Relaxed surfaces of AgAlSe2 (I-42d)

Miller indices refer to the conventional cell with roughly a = 6.0 Å, c = 10.8 Å. A slab's termination, or an adsorbate's site, needn't be the most stable one. Unless it was free, the lattice is the bulk crystal's, which may come from another functional.

A (101) slab (6 Ag, 6 Al and 12 Se atoms), relaxed in r2SCAN+rVV10 with the first 10 atoms held:
24
Lattice="5.9776 0 0 -2.9888 6.2013 0 0 0 29.2684" pbc="T T F"
Ag 2.989 2.38 11.593
Se 1.494 0.366 12.438
Al 0 4.761 12.903
Se -1.278 2.85 13.557
Al 0 0.94 14.212
Se 1.494 5.335 14.677
Ag 2.989 3.32 15.522
Se 1.278 1.41 16.176
Ag 0 5.701 16.831
Se -1.494 3.686 17.675
Se 1.558 3.206 7.276
Se -1.322 5.585 8.079
Al 2.619 1.5 8.382
Al 0.017 3.807 8.945
Se 4.608 1.881 9.549
Ag -2.791 5.985 10.201
Se 1.265 4.292 10.944
Al 0.008 1.895 18.137
Se 1.747 6.153 18.781
Al 3.079 4.29 19.553
Se 1.639 2.346 19.845
Ag -0.305 6.135 20.354
Ag -0.185 3.394 21.139
Se -2.1 4.83 21.694

A (110) slab (6 Ag, 6 Al and 12 Se atoms), relaxed in r2SCAN+rVV10:
24
Lattice="6.884 0 0 -1.6934 6.6724 0 0 0 25.2728" pbc="T T F"
Se -0.639 5.664 6.763
Se 3.73 2.696 7.483
Al 5.801 3.755 7.94
Ag 3.028 0.135 7.952
Ag -1.433 6.379 9.126
Se 0.347 2.469 9.317
Al 2.601 3.305 9.479
Se 2.875 5.683 9.734
Se 3.599 2.363 11.456
Ag -0.811 3.327 11.553
Se -0.493 5.965 11.635
Al 1.807 6.652 11.645
Se 2.949 5.965 13.638
Al -1.635 6.652 13.628
Ag 2.631 3.327 13.72
Se 0.157 2.363 13.817
Se -0.567 5.683 15.539
Al 6.043 3.305 15.794
Se 3.789 2.469 15.956
Ag 2.009 6.379 16.147
Ag 6.47 0.135 17.321
Al 2.359 3.755 17.332
Se 0.288 2.696 17.79
Se 2.803 5.664 18.51

A (102) slab (12 Ag, 12 Al and 24 Se atoms), relaxed in r2SCAN+rVV10:
48
Lattice="5.9776 0 0 0 16.1561 0 0 0 24.7427" pbc="T T F"
Se 4.433 2.193 6.816
Se 4.837 6.004 7.108
Se 4.099 14.047 7.138
Se 4.549 9.815 7.55
Ag 5.444 16.153 7.843
Al 5.487 3.867 7.91
Ag 5.639 12.285 8.095
Al 5.656 7.898 8.237
Ag 3.217 5.529 9.143
Ag 3.403 1.718 9.151
Se 1.799 7.862 9.188
Al 3.097 13.988 9.214
Se 1.322 3.687 9.409
Al 3.069 9.944 9.402
Se 1.557 15.873 9.445
Se 1.804 11.93 9.456
Ag 0.076 7.716 11.131
Se 4.454 14.004 11.236
Al 0.068 15.786 11.305
Al 0.075 3.596 11.446
Se 4.58 5.495 11.445
Se 4.343 9.699 11.409
Ag 5.939 11.849 11.356
Se 4.697 1.636 11.468
Se 1.591 3.642 13.298
Al 3.064 5.54 13.296
Se 1.708 7.501 13.275
Se 1.355 15.594 13.334
Al 3.057 9.507 13.438
Ag 2.95 13.444 13.386
Se 1.465 11.289 13.506
Ag 3.065 1.421 13.611
Se 4.311 5.45 15.334
Se 4.545 9.42 15.298
Se 4.793 13.363 15.287
Al 0.08 15.349 15.341
Al 0.108 11.305 15.529
Se 4.788 1.274 15.555
Ag 0.229 3.608 15.599
Ag 0.415 7.418 15.592
Al 2.668 1.239 16.506
Ag 2.651 13.008 16.648
Al 2.498 5.27 16.832
Ag 2.455 9.14 16.899
Se 1.56 15.478 17.192
Se 1.848 3.133 17.635
Se 1.11 11.246 17.604
Se 1.444 6.944 17.927

A (211) slab (8 Ag, 8 Al and 16 Se atoms), relaxed in r2SCAN+rVV10 with the first 12 atoms held:
32
Lattice="6.884 0 0 -0.9019 10.8646 0 0 0 25.5692" pbc="T T F"
Al 5.982 9.22 11.094
Se 3.706 9.818 11.512
Ag 5.135 5.325 11.743
Se 2.672 6.145 12.255
Ag 4.289 1.429 12.392
Se 1.825 2.368 12.622
Al 2.54 8.398 13.041
Se 0.264 9.115 13.177
Al 1.693 4.502 13.69
Se 6.301 5.1 14.108
Ag 0.847 0.607 14.339
Se 5.267 1.427 14.851
Se 4.109 1.144 7.016
Ag 6.231 0.425 8.048
Al 3.87 2.598 8.791
Se 1.857 3.789 8.884
Ag 2.821 10.64 9.234
Se 1.101 0.041 9.742
Se 5.751 7.255 9.836
Ag 0.945 5.973 10.348
Al 0.827 2.333 10.444
Se 5.394 3.011 10.552
Al 4.749 3.646 15.033
Se 3.703 8.567 15.09
Ag -0.607 7.632 15.26
Se 2.713 4.368 15.847
Al 3.304 10.604 16.342
Ag 2.11 7.008 16.351
Se 1.987 0.469 16.742
Al -0.343 9.586 17.445
Se 0.043 7.338 17.76
Se 4.561 10.471 18.291
